Relaxed surfaces of LaMn6Sn6 (P6/mmm)

Miller indices refer to the conventional cell with roughly a = 5.8 Å, c = 9.1 Å. A slab's termination, or an adsorbate's site, needn't be the most stable one. Unless it was free, the lattice is the bulk crystal's, which may come from another functional.

A (10-10) slab (2 La, 12 Mn and 12 Sn atoms, net moment 38.5 μB), relaxed in RPBE with the first 11 atoms held:
26
Lattice="5.5814 0 0 0 9.1905 0 0 0 23.6961" pbc="T T F"
Mn 1.395 2.29 10.237
Mn 4.186 2.29 10.237
Mn 1.395 6.901 10.237
Mn 4.186 6.901 10.237
Sn 0 0 11.042
Sn 0 4.595 11.042
La 2.791 0 12.654
Mn 0 2.29 12.654
Sn 2.791 3.116 12.654
Sn 2.791 6.074 12.654
Mn 0 6.901 12.654
La 0 0 7.589
Mn 2.791 2.306 7.839
Sn 0 3.131 7.783
Sn 0 6.06 7.783
Mn 2.791 6.884 7.839
Sn 2.791 0 9.309
Sn 2.791 4.595 9.413
Sn 0 4.595 14.428
Sn 0 0 14.581
Mn 1.459 2.292 15.072
Mn 4.122 2.292 15.072
Mn 1.459 6.898 15.072
Mn 4.122 6.898 15.072
Sn 2.791 4.595 15.993
Sn 2.791 0 16.201

A (10-10) slab (2 La, 12 Mn and 12 Sn atoms, net moment 39 μB), relaxed in RPBE with the first 13 atoms held:
26
Lattice="5.5814 0 0 0 9.1905 0 0 0 23.6961" pbc="T T F"
La 0 0 6.339
Sn 0 3.131 6.533
Sn 0 6.06 6.533
Mn 2.791 2.306 6.589
Mn 2.791 6.884 6.589
Sn 2.791 0 8.059
Sn 2.791 4.595 8.163
Mn 1.395 2.29 8.987
Mn 4.186 2.29 8.987
Mn 1.395 6.901 8.987
Mn 4.186 6.901 8.987
Sn 0 0 9.792
Sn 0 4.595 9.792
Sn 2.791 3.135 11.39
Sn 2.791 6.056 11.39
La 2.791 0 11.528
Mn 0 2.25 11.457
Mn 0 6.941 11.457
Sn 0 4.595 13.184
Sn 0 0 13.418
Mn 1.464 2.298 13.853
Mn 4.118 2.298 13.853
Mn 1.464 6.892 13.853
Mn 4.118 6.892 13.853
Sn 2.791 4.595 14.758
Sn 2.791 0 15.041

A (10-10) slab (2 La, 12 Mn and 12 Sn atoms, net moment 38.5 μB), relaxed in RPBE with the first 13 atoms held:
26
Lattice="5.5814 0 0 0 9.1905 0 0 0 23.6961" pbc="T T F"
Sn 2.791 0 6.245
Sn 2.791 4.595 6.453
Mn 1.459 2.292 7.374
Mn 4.122 2.292 7.374
Mn 1.459 6.898 7.374
Mn 4.122 6.898 7.374
Sn 0 0 7.865
Sn 0 4.595 8.018
La 2.791 0 9.792
Mn 0 2.29 9.792
Sn 2.791 3.116 9.792
Sn 2.791 6.074 9.792
Mn 0 6.901 9.792
Sn 0 0 11.508
Sn 0 4.595 11.451
Mn 1.395 2.281 12.212
Mn 4.186 2.281 12.212
Mn 1.395 6.91 12.212
Mn 4.186 6.91 12.212
Sn 2.791 4.595 13.038
Sn 2.791 0 13.167
Mn 2.791 2.313 14.617
Mn 2.791 6.878 14.617
Sn 0 3.126 14.659
Sn 0 6.064 14.659
La 0 0 14.92

A (10-10) slab with H added as an adsorbate (1 H, 4 La, 24 Mn and 24 Sn atoms, net moment 78.6 μB), relaxed in RPBE with the first 26 atoms held:
53
Lattice="5.5814 9.1905 0 -5.5814 9.1905 0 0 0 23.6961" pbc="T T F"
La 0 0 6.339
La 0 9.191 6.339
Sn 0 3.131 6.533
Sn 0 6.06 6.533
Sn 0 12.321 6.533
Sn 0 15.25 6.533
Mn -2.791 6.884 6.589
Mn 2.791 6.884 6.589
Mn -2.791 11.497 6.589
Mn 2.791 11.497 6.589
Sn -2.791 9.191 8.059
Sn 2.791 9.191 8.059
Sn -2.791 4.595 8.163
Sn 2.791 4.595 8.163
Mn -4.186 6.901 8.987
Mn -1.395 6.901 8.987
Mn 1.395 6.901 8.987
Mn 4.186 6.901 8.987
Mn -4.186 11.48 8.987
Mn -1.395 11.48 8.987
Mn 1.395 11.48 8.987
Mn 4.186 11.48 8.987
Sn 0 0 9.792
Sn 0 4.595 9.792
Sn 0 9.191 9.792
Sn 0 13.786 9.792
Sn -2.79 6.06 11.391
Sn 2.79 6.06 11.391
Mn 0 6.955 11.442
Sn -2.805 12.327 11.427
Sn 2.805 12.327 11.427
Mn 0 16.12 11.447
Mn 0 2.249 11.46
La -2.779 9.195 11.533
La 2.779 9.195 11.532
Mn 0 11.443 11.485
Sn 0 4.625 13.117
Sn 0 13.784 13.208
Sn 0 18.367 13.344
Sn 0 9.199 13.452
Mn -4.116 6.894 13.856
Mn -1.462 6.899 13.857
Mn 1.462 6.899 13.857
Mn 4.116 6.894 13.856
Mn -1.488 11.489 13.9
Mn 1.488 11.489 13.9
Mn -1.374 2.319 13.952
Mn 1.374 2.319 13.952
Sn -2.77 4.605 14.775
Sn 2.77 4.605 14.775
H 0 2.422 15.045
Sn -2.809 9.19 15.046
Sn 2.809 9.19 15.046

A (10-10) slab with H added as an adsorbate (1 H, 4 La, 24 Mn and 24 Sn atoms, net moment 77.1 μB), relaxed in RPBE with the first 26 atoms held:
53
Lattice="5.5814 9.1905 0 -5.5814 9.1905 0 0 0 23.6961" pbc="T T F"
Sn -2.791 9.191 6.245
Sn 2.791 9.191 6.245
Sn -2.791 4.595 6.453
Sn 2.791 4.595 6.453
Mn -4.122 6.898 7.374
Mn -1.459 6.898 7.374
Mn 1.459 6.898 7.374
Mn 4.122 6.898 7.374
Mn -4.122 11.483 7.374
Mn -1.459 11.483 7.374
Mn 1.459 11.483 7.374
Mn 4.122 11.483 7.374
Sn 0 0 7.865
Sn 0 9.191 7.865
Sn 0 4.595 8.018
Sn 0 13.786 8.018
Mn 0 2.29 9.792
Sn -2.791 6.074 9.792
Sn 2.791 6.074 9.792
Mn 0 6.901 9.792
La -2.791 9.191 9.792
La 2.791 9.191 9.792
Mn 0 11.48 9.792
Sn -2.791 12.307 9.792
Sn 2.791 12.307 9.792
Mn 0 16.091 9.792
Sn 0.012 4.592 11.446
Sn -0.009 13.778 11.45
Sn 0.011 9.197 11.501
Sn 5.579 9.193 11.522
Mn -4.179 6.907 12.194
Mn -1.389 6.905 12.183
Mn 1.405 6.919 12.228
Mn 4.19 6.903 12.226
Mn -4.187 11.464 12.244
Mn 1.389 11.466 12.224
Mn 4.178 11.474 12.196
Mn -1.398 11.472 12.252
Sn 2.788 13.785 13.033
Sn -2.763 9.178 13.091
Sn -2.788 13.759 13.106
Sn 2.833 9.197 13.23
Sn -0.061 3.216 14.581
Mn -2.78 6.888 14.582
Mn 2.798 6.869 14.644
Mn 2.776 11.523 14.628
Sn -0.003 6.136 14.658
Mn -2.795 11.418 14.675
Sn 0.011 12.388 14.654
Sn 0.016 15.342 14.663
La -0.04 9.266 14.918
La -5.383 9.323 15.006
H -3.431 10.491 15.971

A (10-10) slab with N added as an adsorbate (4 La, 24 Mn, 1 N and 24 Sn atoms, net moment 74.7 μB), relaxed in RPBE with the first 26 atoms held:
53
Lattice="5.5814 9.1905 0 -5.5814 9.1905 0 0 0 23.6961" pbc="T T F"
Sn -2.791 9.191 6.245
Sn 2.791 9.191 6.245
Sn -2.791 4.595 6.453
Sn 2.791 4.595 6.453
Mn -4.122 6.898 7.374
Mn -1.459 6.898 7.374
Mn 1.459 6.898 7.374
Mn 4.122 6.898 7.374
Mn -4.122 11.483 7.374
Mn -1.459 11.483 7.374
Mn 1.459 11.483 7.374
Mn 4.122 11.483 7.374
Sn 0 0 7.865
Sn 0 9.191 7.865
Sn 0 4.595 8.018
Sn 0 13.786 8.018
Mn 0 2.29 9.792
Sn -2.791 6.074 9.792
Sn 2.791 6.074 9.792
Mn 0 6.901 9.792
La -2.791 9.191 9.792
La 2.791 9.191 9.792
Mn 0 11.48 9.792
Sn -2.791 12.307 9.792
Sn 2.791 12.307 9.792
Mn 0 16.091 9.792
Sn 0.003 4.595 11.412
Sn -0.02 13.778 11.422
Sn 0.003 0.01 11.534
Sn 0 9.188 11.495
Mn -4.194 6.905 12.179
Mn -1.39 6.891 12.215
Mn 1.395 6.907 12.215
Mn 4.184 6.908 12.194
Mn -4.177 11.494 12.219
Mn -1.404 11.468 12.188
Mn 1.379 11.463 12.195
Mn 4.19 11.474 12.205
Sn -2.79 13.772 13.035
Sn 2.731 13.788 13.003
Sn -2.793 9.176 13.124
Sn 2.809 9.197 13.191
Mn -2.938 11.475 14.52
Sn -0.128 3.286 14.57
Mn -2.808 6.861 14.579
Mn 2.794 6.867 14.593
Mn 2.714 11.526 14.577
Sn -0.064 12.376 14.602
Sn -0.007 15.334 14.618
Sn 0.006 6.175 14.684
La -0.024 9.286 14.898
La -5.475 9.351 15.128
N -4.266 11.158 15.674

A (10-10) slab (4 La, 24 Mn and 24 Sn atoms, net moment 78.4 μB), relaxed in RPBE with the first 26 atoms held:
52
Lattice="5.5814 9.1905 0 -5.5814 9.1905 0 0 0 23.6961" pbc="T T F"
Sn -2.791 9.191 6.245
Sn 2.791 9.191 6.245
Sn -2.791 4.595 6.453
Sn 2.791 4.595 6.453
Mn -4.122 6.898 7.374
Mn -1.459 6.898 7.374
Mn 1.459 6.898 7.374
Mn 4.122 6.898 7.374
Mn -4.122 11.483 7.374
Mn -1.459 11.483 7.374
Mn 1.459 11.483 7.374
Mn 4.122 11.483 7.374
Sn 0 0 7.865
Sn 0 9.191 7.865
Sn 0 4.595 8.018
Sn 0 13.786 8.018
Mn 0 2.29 9.792
Sn -2.791 6.074 9.792
Sn 2.791 6.074 9.792
Mn 0 6.901 9.792
La -2.791 9.191 9.792
La 2.791 9.191 9.792
Mn 0 11.48 9.792
Sn -2.791 12.307 9.792
Sn 2.791 12.307 9.792
Mn 0 16.091 9.792
Sn -0.001 0.001 11.498
Sn -0.002 4.594 11.456
Sn 0.001 9.19 11.506
Sn 0.001 13.788 11.453
Mn -4.187 6.912 12.22
Mn -1.396 6.914 12.222
Mn 1.395 6.912 12.221
Mn 4.188 6.912 12.22
Mn -4.189 11.47 12.224
Mn -1.39 11.468 12.229
Mn 1.393 11.47 12.227
Mn 4.188 11.47 12.225
Sn -2.791 4.597 13.056
Sn 2.791 4.597 13.059
Sn -2.785 9.192 13.179
Sn 2.784 9.19 13.177
Mn -2.796 6.881 14.639
Mn 2.796 6.881 14.64
Mn -2.788 11.5 14.647
Mn 2.791 11.499 14.639
Sn -0.001 3.13 14.683
Sn -0.001 6.063 14.687
Sn 0.004 12.316 14.681
Sn 0.001 15.247 14.689
La -0.001 9.19 14.93
La 5.579 9.189 14.906
